Relaxed point defects in CuLaO2 (R-3m)

Each is one defect in a periodic cell, named by the atoms that it adds and removes. Nearby atoms may have rearranged, and its site needn't be the most stable one. Unless it was free, the lattice is the bulk crystal's, which may come from another functional.

One interstitial O atom (Cu3La3O7, net moment 2 μB), relaxed in r2SCAN with the lattice free:
13
Lattice="0.0001 -2.2718 5.6796 -5.7659 1.1999 -11.334 -0.0001 2.4 -22.668" pbc="T T T"
O -5.728 1.384 -26.627
O -3.709 2.35 -24.578
La -5.627 1.288 -19.857
La -1.792 1.288 -19.857
Cu -3.709 0.331 -17.087
O -3.709 0.001 -15.285
O -5.605 1.297 -13.238
O -1.813 1.297 -13.238
Cu -5.377 1.114 -11.433
Cu -2.042 1.114 -11.433
O -3.709 0.052 -11.309
La -3.709 0.082 -8.774
O -1.69 -1.016 -3.959
